Relaxed structures from a DFT study of SiHN(C(CH3)(NCH3))(CH3) adsorbed on Ru/Si-terminated CsCl-type RuSi(110)

They can include metastable forms and reference structures, such as a clean host or a free molecule. Learned potentials proposed many of the starting structures, and made any amorphous part.

A slab (C4H10N2Ru32Si33), relaxed in rev-vdW-DF2 with the first 32 atoms held:
81
Lattice="10.1525 0 0 -3.3842 9.5719 0 0 0 25" pbc="T T F"
Ru 0.846 1.196 6
Si 3.384 1.196 6
Ru 5.922 1.196 6
Si 8.46 1.196 6
Si 0 3.59 6
Ru 2.538 3.59 6
Si 5.076 3.59 6
Ru 7.614 3.59 6
Ru -0.846 5.982 6
Si 1.692 5.982 6
Ru 4.23 5.982 6
Si 6.768 5.982 6
Si -1.692 8.375 6
Ru 0.846 8.375 6
Si 3.384 8.375 6
Ru 5.922 8.375 6
Si 0 0 8.072
Ru 2.538 0 8.072
Si 5.076 0 8.072
Ru 7.614 0 8.072
Ru -0.846 2.393 8.072
Si 1.692 2.393 8.072
Ru 4.23 2.393 8.072
Si 6.768 2.393 8.072
Si -1.692 4.786 8.072
Ru 0.846 4.786 8.072
Si 3.384 4.786 8.072
Ru 5.922 4.786 8.072
Ru -2.538 7.179 8.072
Si 0 7.179 8.072
Ru 2.538 7.179 8.072
Si 5.076 7.179 8.072
Ru 0.84 1.208 10.089
Ru 5.937 1.203 10.066
Ru 2.535 3.594 10.089
Si 5.095 3.552 10.146
Ru 7.636 3.602 10.066
Ru 4.204 6.011 10.115
Ru 0.865 8.369 10.087
Si 3.396 8.415 10.128
Ru 5.925 8.389 10.066
Si 3.39 1.174 10.153
Si 8.463 1.21 10.16
Si 0.019 3.575 10.207
Si 1.68 5.966 10.232
Si 6.753 5.987 10.175
Si -1.725 8.368 10.219
Ru -0.81 5.976 10.275
Ru 2.536 0.025 12.102
Ru 7.616 0.014 12.096
Ru 4.247 2.298 12.112
Ru 9.27 2.394 12.133
Ru 5.907 4.723 12.072
Si 3.479 4.645 12.158
Ru 2.513 7.212 12.184
Si 5.012 7.168 12.229
Ru 7.438 7.184 12.158
Si 1.676 2.326 12.319
Si 6.744 2.369 12.286
Ru 1.035 4.669 12.292
Si 8.463 4.74 12.289
Si 1.679 9.526 12.311
Si -3.38 9.565 12.266
Si 0.013 7.31 12.365
N -1.794 5.908 13.755
Si 2.229 5.981 14.087
C -0.489 6.501 14.104
N 0.535 5.437 14.351
H 6.597 4.998 14.478
C 7.433 5.602 14.872
H -1.357 8.247 15.03
H -0.561 3.768 15.08
H 2.979 5.339 15.223
C -0.577 7.501 15.248
H 7.01 6.529 15.286
H 0.38 8.039 15.342
C 0.265 4.425 15.392
H 1.157 3.797 15.515
H 7.921 5.031 15.676
H -0.806 7.028 16.217
H 0.026 4.9 16.358

A slab (C4H10N2Ru32Si33), relaxed in rev-vdW-DF2 with the first 32 atoms held:
81
Lattice="10.1525 0 0 -3.3842 9.5719 0 0 0 25" pbc="T T F"
Ru 0.846 1.196 6
Si 3.384 1.196 6
Ru 5.922 1.196 6
Si 8.46 1.196 6
Si 0 3.59 6
Ru 2.538 3.59 6
Si 5.076 3.59 6
Ru 7.614 3.59 6
Ru -0.846 5.982 6
Si 1.692 5.982 6
Ru 4.23 5.982 6
Si 6.768 5.982 6
Si -1.692 8.375 6
Ru 0.846 8.375 6
Si 3.384 8.375 6
Ru 5.922 8.375 6
Si 0 0 8.072
Ru 2.538 0 8.072
Si 5.076 0 8.072
Ru 7.614 0 8.072
Ru -0.846 2.393 8.072
Si 1.692 2.393 8.072
Ru 4.23 2.393 8.072
Si 6.768 2.393 8.072
Si -1.692 4.786 8.072
Ru 0.846 4.786 8.072
Si 3.384 4.786 8.072
Ru 5.922 4.786 8.072
Ru -2.538 7.179 8.072
Si 0 7.179 8.072
Ru 2.538 7.179 8.072
Si 5.076 7.179 8.072
Ru 0.832 1.209 10.108
Ru 5.946 1.173 10.106
Si 0.019 3.613 10.148
Ru 2.536 3.595 10.082
Ru 7.63 3.582 10.116
Ru -0.901 6.017 10.134
Ru 4.222 5.985 10.089
Ru 0.847 8.351 10.077
Ru 5.936 8.36 10.119
Si 3.396 1.202 10.154
Si 8.473 1.191 10.222
Si 5.067 3.591 10.165
Si 1.689 5.98 10.182
Si 6.76 5.989 10.209
Si 3.355 8.343 10.15
Si -1.694 8.387 10.205
Ru 2.619 0.023 12.1
Ru 4.217 2.394 12.114
Ru 0.84 4.776 12.111
Ru 5.881 4.784 12.118
Ru 2.528 7.18 12.129
Ru 7.643 0 12.194
Si 6.706 2.414 12.22
Ru 9.282 2.364 12.216
Si 8.462 4.754 12.227
Si 0.012 7.19 12.243
Si 5.049 7.2 12.189
Si 5.14 0.038 12.342
Si 1.678 2.389 12.262
Si 3.365 4.765 12.286
Ru -2.54 7.19 12.287
Si 0.162 0.02 12.43
Si 8.574 1.043 14.091
N 7.182 7.295 14.433
N 0.004 0.042 14.494
H 6.419 5.349 14.729
H 1.048 1.841 14.866
H 8.176 5.519 14.913
C 7.215 6.004 15.13
C 6.695 8.308 15.075
H 2.008 0.356 15.164
C 1.014 0.819 15.269
H 8.105 1.447 15.471
H 7.099 6.1 16.218
H 0.726 0.868 16.331
H 5.281 7.448 16.448
C 6.056 8.227 16.438
H 5.585 9.185 16.688
H 6.787 7.983 17.225

A slab (C4H10N2Ru32Si33), relaxed in rev-vdW-DF2 with the first 32 atoms held:
81
Lattice="10.1525 0 0 -3.3842 9.5719 0 0 0 25" pbc="T T F"
Ru 0.846 1.196 6
Si 3.384 1.196 6
Ru 5.922 1.196 6
Si 8.46 1.196 6
Si 0 3.59 6
Ru 2.538 3.59 6
Si 5.076 3.59 6
Ru 7.614 3.59 6
Ru -0.846 5.982 6
Si 1.692 5.982 6
Ru 4.23 5.982 6
Si 6.768 5.982 6
Si -1.692 8.375 6
Ru 0.846 8.375 6
Si 3.384 8.375 6
Ru 5.922 8.375 6
Si 0 0 8.072
Ru 2.538 0 8.072
Si 5.076 0 8.072
Ru 7.614 0 8.072
Ru -0.846 2.393 8.072
Si 1.692 2.393 8.072
Ru 4.23 2.393 8.072
Si 6.768 2.393 8.072
Si -1.692 4.786 8.072
Ru 0.846 4.786 8.072
Si 3.384 4.786 8.072
Ru 5.922 4.786 8.072
Ru -2.538 7.179 8.072
Si 0 7.179 8.072
Ru 2.538 7.179 8.072
Si 5.076 7.179 8.072
Ru 4.21 5.96 10.034
Ru 0.87 1.202 10.114
Ru 5.925 1.198 10.095
Ru 2.541 3.579 10.098
Ru 7.597 3.611 10.097
Ru -0.855 5.995 10.105
Ru 0.844 8.395 10.131
Ru 5.956 8.388 10.061
Si 3.4 1.222 10.164
Si 8.447 1.208 10.171
Si 0.007 3.6 10.182
Si 5.074 3.589 10.197
Si 1.703 5.982 10.184
Si 6.704 5.968 10.16
Si -1.685 8.373 10.216
Si 3.427 8.357 10.206
Ru 4.229 2.361 12.135
Ru 9.28 2.438 12.115
Ru 0.874 4.776 12.132
Ru 5.874 4.848 12.143
Ru 2.624 7.173 12.14
Ru 4.245 9.566 12.131
Si 10.081 0.041 12.151
Si 3.402 4.799 12.238
Si 0.103 7.151 12.218
Ru 7.622 7.151 12.184
Ru -0.905 9.538 12.234
Si 1.68 2.374 12.298
Si 6.763 2.425 12.274
Si -1.675 4.811 12.28
Si 1.67 9.544 12.298
Si 5.273 7.36 12.944
Si -1.895 8.334 14.11
N 5.172 7.604 14.825
H 4.066 5.848 15.059
N -3.229 9.137 15.136
H 3.082 7.317 15.229
H -1.059 7.873 15.281
H 1.658 0.986 15.456
H 0.022 1.652 15.547
C 4.067 6.872 15.458
C 5.726 8.636 15.479
C 0.639 0.778 15.811
H 8.292 0.832 16.334
H 4.207 6.81 16.546
C 4.961 9.33 16.574
H 3.938 8.957 16.657
H 0.666 0.658 16.905
H 5.458 9.238 17.552

A slab (C4H10N2Ru32Si33), relaxed in rev-vdW-DF2 with the first 32 atoms held:
81
Lattice="10.1525 0 0 -3.3842 9.5719 0 0 0 25" pbc="T T F"
Ru 0.846 1.196 6
Si 3.384 1.196 6
Ru 5.922 1.196 6
Si 8.46 1.196 6
Si 0 3.59 6
Ru 2.538 3.59 6
Si 5.076 3.59 6
Ru 7.614 3.59 6
Ru -0.846 5.982 6
Si 1.692 5.982 6
Ru 4.23 5.982 6
Si 6.768 5.982 6
Si -1.692 8.375 6
Ru 0.846 8.375 6
Si 3.384 8.375 6
Ru 5.922 8.375 6
Si 0 0 8.072
Ru 2.538 0 8.072
Si 5.076 0 8.072
Ru 7.614 0 8.072
Ru -0.846 2.393 8.072
Si 1.692 2.393 8.072
Ru 4.23 2.393 8.072
Si 6.768 2.393 8.072
Si -1.692 4.786 8.072
Ru 0.846 4.786 8.072
Si 3.384 4.786 8.072
Ru 5.922 4.786 8.072
Ru -2.538 7.179 8.072
Si 0 7.179 8.072
Ru 2.538 7.179 8.072
Si 5.076 7.179 8.072
Ru 0.847 1.197 10.069
Ru 5.915 1.204 10.073
Si 8.431 1.189 10.141
Ru 2.552 3.596 10.068
Ru 7.595 3.617 10.084
Ru 4.278 5.947 10.139
Ru 0.848 8.365 10.069
Ru 5.919 8.372 10.075
Si 3.396 1.199 10.151
Si 0.028 3.582 10.176
Si 5.075 3.569 10.157
Si 1.704 5.956 10.222
Si 6.773 6.002 10.238
Si -1.7 8.394 10.178
Si 3.359 8.385 10.16
Ru -0.867 6.013 10.277
Ru 2.563 0.03 12.089
Ru 7.558 0.03 12.116
Ru 9.267 2.338 12.056
Ru 4.239 2.403 12.11
Ru 2.539 7.196 12.111
Ru 0.944 4.643 12.167
Si 4.986 7.255 12.213
Si -0.025 0.072 12.255
Si 1.689 2.342 12.251
Si 6.756 2.389 12.289
Si -1.653 4.689 12.251
Si 3.425 4.805 12.281
Ru 6.03 4.781 12.259
Si 0.042 7.271 12.34
Ru 7.411 7.345 12.267
Si 1.68 9.569 12.316
N -0.605 5.069 13.741
C -0.569 6.495 14.076
Si 6.605 6.011 14.15
N -1.984 6.964 14.344
H -0.929 3.137 14.522
C -0.698 4.15 14.893
H -1.417 8.946 14.852
H 1.364 6.316 14.963
C 0.401 6.787 15.214
C -2.065 8.14 15.239
H 5.828 6.592 15.304
H 0.583 7.865 15.319
H 7.059 8.522 15.252
H 0.257 4.107 15.438
H -1.505 4.455 15.586
H 0.054 6.393 16.183
H -1.761 7.882 16.265

A slab (C4H10N2Ru32Si33), relaxed in rev-vdW-DF2 with the first 32 atoms held:
81
Lattice="10.1525 0 0 -3.3842 9.5719 0 0 0 25" pbc="T T F"
Ru 0.846 1.196 6
Si 3.384 1.196 6
Ru 5.922 1.196 6
Si 8.46 1.196 6
Si 0 3.59 6
Ru 2.538 3.59 6
Si 5.076 3.59 6
Ru 7.614 3.59 6
Ru -0.846 5.982 6
Si 1.692 5.982 6
Ru 4.23 5.982 6
Si 6.768 5.982 6
Si -1.692 8.375 6
Ru 0.846 8.375 6
Si 3.384 8.375 6
Ru 5.922 8.375 6
Si 0 0 8.072
Ru 2.538 0 8.072
Si 5.076 0 8.072
Ru 7.614 0 8.072
Ru -0.846 2.393 8.072
Si 1.692 2.393 8.072
Ru 4.23 2.393 8.072
Si 6.768 2.393 8.072
Si -1.692 4.786 8.072
Ru 0.846 4.786 8.072
Si 3.384 4.786 8.072
Ru 5.922 4.786 8.072
Ru -2.538 7.179 8.072
Si 0 7.179 8.072
Ru 2.538 7.179 8.072
Si 5.076 7.179 8.072
Ru 0.863 1.175 10.129
Ru 5.914 1.192 10.09
Ru 2.534 3.6 10.105
Ru 7.638 3.571 10.101
Ru -0.813 5.966 10.128
Ru 4.222 5.992 10.082
Ru 0.793 8.411 10.136
Ru 5.923 8.38 10.09
Si 3.397 1.192 10.193
Si 8.423 1.166 10.152
Si -0.002 3.597 10.224
Si 5.088 3.592 10.168
Si 1.71 6.009 10.155
Si 6.759 5.979 10.164
Si -1.694 8.371 10.225
Si 3.379 8.374 10.184
Si 1.751 2.362 12.101
Ru 4.273 2.402 12.124
Ru 5.903 4.792 12.11
Ru 7.581 7.146 12.123
Ru 2.518 7.182 12.117
Ru 4.216 9.569 12.124
Ru -0.835 2.4 12.196
Ru 0.872 4.721 12.242
Si 8.411 4.78 12.245
Si 0.002 7.122 12.241
Si 6.725 9.558 12.203
Ru 2.525 0.003 12.302
Si 5.081 0.009 12.271
Si 6.809 2.421 12.326
Si 3.397 4.825 12.28
Si 5.057 7.159 12.316
Si 0.216 3.355 14.151
H 3.545 2.478 14.284
N 2.155 0.027 14.572
H -2.069 7.628 14.637
N 1.484 2.25 14.918
C 1.271 0.893 15.026
H -0.329 7.752 14.991
C 2.852 2.704 15.139
C -1.296 8.252 15.139
H 2.855 3.794 15.273
H -0.469 3.959 15.351
H 6.368 9.111 15.355
C 0.019 0.476 15.748
H 9.415 1.268 15.672
H 3.274 2.209 16.027
H -1.515 8.278 16.219
H 0.24 0.334 16.821
